Relaxed structures: Fm-3m Pd(100) on Pn-3m Cu2O(110)

10 cells of Pd(100) on 3 of Cu2O(110), with [01-3] along [1-10]; the film is strained by +3.2% and −2.7% in the plane and +0.0% along its normal. The learned potential PET-MAD placed the film on the substrate, for up to three pairs of terminations. DFT then relaxed up to 6 Å on each side of the interface, with the rest of the substrate held and the rest of the film rigid, and the same atoms of each slab alone.

The interface (Cu96O48Pd60), relaxed in r2SCAN+rVV10:
204
Lattice="0 5.996 0 -12.7194 0 0 0 0 48" pbc="T T F"
Cu -10.902 3.002 7.151
Cu -6.662 3.002 7.151
Cu -2.422 3.002 7.151
O -10.474 0.005 7.833
O -6.235 0.005 7.833
O -1.995 0.005 7.833
O -12.67 3.002 7.804
O -8.43 3.002 7.804
O -4.191 3.002 7.804
Cu -9.356 1.411 7.962
Cu -5.117 1.411 7.962
Cu -0.877 1.411 7.962
Cu -9.355 4.595 7.966
Cu -5.115 4.595 7.966
Cu -0.875 4.595 7.966
Cu -11.576 0.005 9.28
Cu -7.337 0.005 9.28
Cu -3.097 0.005 9.28
Cu -11.796 2.997 9.467
Cu -7.556 2.997 9.467
Cu -3.316 2.997 9.467
O -12.669 0.005 10.78
O -8.429 0.005 10.78
O -4.189 0.005 10.78
Cu -9.479 1.518 10.823
Cu -5.24 1.518 10.823
Cu -1 1.518 10.823
O -10.566 3.004 10.847
O -6.327 3.004 10.847
O -2.087 3.004 10.847
Cu -9.476 4.486 10.818
Cu -5.236 4.486 10.818
Cu -0.996 4.486 10.818
Cu -11.659 0 12.302
Cu -7.42 0 12.302
Cu -3.18 0 12.302
Cu -11.659 2.998 12.302
Cu -7.42 2.998 12.302
Cu -3.18 2.998 12.302
O -10.6 0 13.801
O -6.36 0 13.801
O -2.12 0 13.801
Cu -9.54 1.499 13.801
Cu -5.3 1.499 13.801
Cu -1.06 1.499 13.801
O -8.48 2.998 13.801
O -4.24 2.998 13.801
O 0 2.998 13.801
Cu -9.54 4.497 13.801
Cu -5.3 4.497 13.801
Cu -1.06 4.497 13.801
Cu -11.659 0 15.3
Cu -7.42 0 15.3
Cu -3.18 0 15.3
Cu -11.659 2.998 15.3
Cu -7.42 2.998 15.3
Cu -3.18 2.998 15.3
O -8.48 0 16.799
O -4.24 0 16.799
O 0 0 16.799
Cu -9.54 1.499 16.799
Cu -5.3 1.499 16.799
Cu -1.06 1.499 16.799
O -10.6 2.998 16.799
O -6.36 2.998 16.799
O -2.12 2.998 16.799
Cu -9.54 4.497 16.799
Cu -5.3 4.497 16.799
Cu -1.06 4.497 16.799
Cu -11.659 0 18.298
Cu -7.42 0 18.298
Cu -3.18 0 18.298
Cu -11.659 2.998 18.298
Cu -7.42 2.998 18.298
Cu -3.18 2.998 18.298
O -10.6 0 19.797
O -6.36 0 19.797
O -2.12 0 19.797
Cu -9.54 1.499 19.797
Cu -5.3 1.499 19.797
Cu -1.06 1.499 19.797
O -8.48 2.998 19.797
O -4.24 2.998 19.797
O 0 2.998 19.797
Cu -9.54 4.497 19.797
Cu -5.3 4.497 19.797
Cu -1.06 4.497 19.797
Cu -11.659 0 21.296
Cu -7.42 0 21.296
Cu -3.18 0 21.296
Cu -11.659 2.998 21.296
Cu -7.42 2.998 21.296
Cu -3.18 2.998 21.296
O -8.48 0 22.795
O -4.24 0 22.795
O 0 0 22.795
Cu -9.54 1.499 22.795
Cu -5.3 1.499 22.795
Cu -1.06 1.499 22.795
O -10.6 2.998 22.795
O -6.36 2.998 22.795
O -2.12 2.998 22.795
Cu -9.54 4.497 22.795
Cu -5.3 4.497 22.795
Cu -1.06 4.497 22.795
Cu -11.659 0 24.294
Cu -7.42 0 24.294
Cu -3.18 0 24.294
Cu -11.659 2.998 24.294
Cu -7.42 2.998 24.294
Cu -3.18 2.998 24.294
O -6.315 0.086 25.737
Cu -9.545 4.416 25.721
Cu -5.271 4.583 25.729
O -2.082 0.004 25.763
Cu -9.525 1.427 25.756
Cu -1.023 1.515 25.781
Cu -5.304 1.605 25.754
O -8.472 2.924 25.789
O -12.658 3.007 25.845
O -4.233 3.083 25.78
Cu -1.034 4.485 25.787
O -10.587 5.928 25.768
Cu -3.332 0.051 27.117
Cu -7.561 5.89 27.058
Cu -11.82 5.96 27.128
Cu -7.488 3.077 27.34
Cu -3.191 3.068 27.282
Cu -11.712 2.815 27.428
O -4.599 0.217 28.42
O -8.79 5.588 28.363
O -0.273 5.942 28.529
Cu -5.725 1.688 28.727
Cu -1.128 1.546 28.783
Cu -9.616 3.991 28.813
Cu -1.405 4.519 28.833
Cu -9.836 1.026 28.887
O -2.318 2.948 28.86
Cu -5.505 4.67 28.908
O -10.788 2.576 28.994
O -6.66 3.235 28.952
Cu -3.487 1.247 29.633
Cu -11.609 5.157 29.619
Cu -7.5 0.128 29.662
Pd -10.878 3.153 31.143
Pd -5.654 0.678 31.206
Pd -8.356 1.957 31.166
Pd -4.442 3.125 31.162
Pd -6.966 4.228 31.19
Pd -3.097 5.414 31.248
Pd -9.578 5.521 31.189
Pd -1.858 1.913 31.347
Pd -0.644 4.299 31.307
Pd -12.131 0.804 31.36
Pd -7.62 0.092 33.099
Pd -6.363 2.476 33.143
Pd -8.9 3.715 33.148
Pd -10.152 1.327 33.174
Pd -3.827 1.293 33.173
Pd -2.568 3.695 33.228
Pd -11.403 4.903 33.186
Pd -5.089 4.878 33.167
Pd -1.273 0.104 33.251
Pd -12.7 2.54 33.263
Pd -12.048 0.708 35.125
Pd -5.731 0.695 35.104
Pd -8.247 1.899 35.095
Pd -1.91 1.907 35.141
Pd -10.771 3.114 35.131
Pd -4.474 3.092 35.123
Pd -6.994 4.298 35.097
Pd -0.622 4.314 35.14
Pd -9.503 5.506 35.111
Pd -3.196 5.498 35.127
Pd -7.622 0.104 37.052
Pd -1.262 0.104 37.052
Pd -10.166 1.304 37.052
Pd -3.806 1.304 37.052
Pd -12.71 2.503 37.052
Pd -6.35 2.503 37.052
Pd -8.894 3.702 37.052
Pd -2.534 3.702 37.052
Pd -11.438 4.901 37.052
Pd -5.078 4.901 37.052
Pd -12.079 0.699 38.981
Pd -5.719 0.699 38.981
Pd -8.263 1.898 38.981
Pd -1.904 1.898 38.981
Pd -10.807 3.097 38.981
Pd -4.447 3.097 38.981
Pd -6.991 4.296 38.981
Pd -0.632 4.296 38.981
Pd -9.535 5.496 38.981
Pd -3.176 5.496 38.981
Pd -7.628 0.099 40.901
Pd -1.268 0.099 40.901
Pd -10.171 1.298 40.901
Pd -3.812 1.298 40.901
Pd -12.715 2.498 40.901
Pd -6.356 2.498 40.901
Pd -8.9 3.697 40.901
Pd -2.54 3.697 40.901
Pd -11.443 4.896 40.901
Pd -5.084 4.896 40.901

The strained slab of Fm-3m Pd(100) alone (Pd60), relaxed in r2SCAN+rVV10:
60
Lattice="0 5.996 0 -12.7194 0 0 0 0 23.04" pbc="T T F"
Pd -12.066 0.717 6.71
Pd -5.709 0.719 6.71
Pd -8.25 1.917 6.709
Pd -1.891 1.916 6.71
Pd -10.794 3.116 6.709
Pd -4.436 3.116 6.71
Pd -6.977 4.315 6.71
Pd -0.618 4.314 6.71
Pd -9.522 5.513 6.709
Pd -3.164 5.514 6.709
Pd -7.617 0.117 8.627
Pd -1.257 0.117 8.625
Pd -10.16 1.317 8.625
Pd -3.801 1.317 8.626
Pd -12.704 2.515 8.626
Pd -6.344 2.516 8.628
Pd -8.888 3.715 8.626
Pd -2.528 3.715 8.626
Pd -11.432 4.914 8.627
Pd -5.072 4.914 8.626
Pd -12.068 0.716 10.554
Pd -5.709 0.716 10.554
Pd -8.253 1.916 10.554
Pd -1.893 1.916 10.554
Pd -10.797 3.114 10.554
Pd -4.437 3.115 10.554
Pd -6.981 4.314 10.554
Pd -0.621 4.314 10.554
Pd -9.525 5.513 10.554
Pd -3.164 5.513 10.554
Pd -7.618 0.115 12.481
Pd -1.258 0.115 12.481
Pd -10.162 1.315 12.481
Pd -3.802 1.315 12.481
Pd -12.706 2.514 12.481
Pd -6.346 2.514 12.481
Pd -8.89 3.713 12.481
Pd -2.53 3.713 12.481
Pd -11.434 4.912 12.481
Pd -5.074 4.912 12.481
Pd -12.075 0.71 14.411
Pd -5.715 0.71 14.411
Pd -8.259 1.909 14.411
Pd -1.899 1.909 14.411
Pd -10.803 3.108 14.411
Pd -4.443 3.108 14.411
Pd -6.987 4.308 14.411
Pd -0.627 4.308 14.411
Pd -9.531 5.507 14.411
Pd -3.171 5.507 14.411
Pd -7.623 0.11 16.331
Pd -1.264 0.11 16.331
Pd -10.167 1.31 16.331
Pd -3.808 1.31 16.331
Pd -12.711 2.509 16.331
Pd -6.351 2.509 16.331
Pd -8.895 3.708 16.331
Pd -2.536 3.708 16.331
Pd -11.439 4.907 16.331
Pd -5.08 4.907 16.331
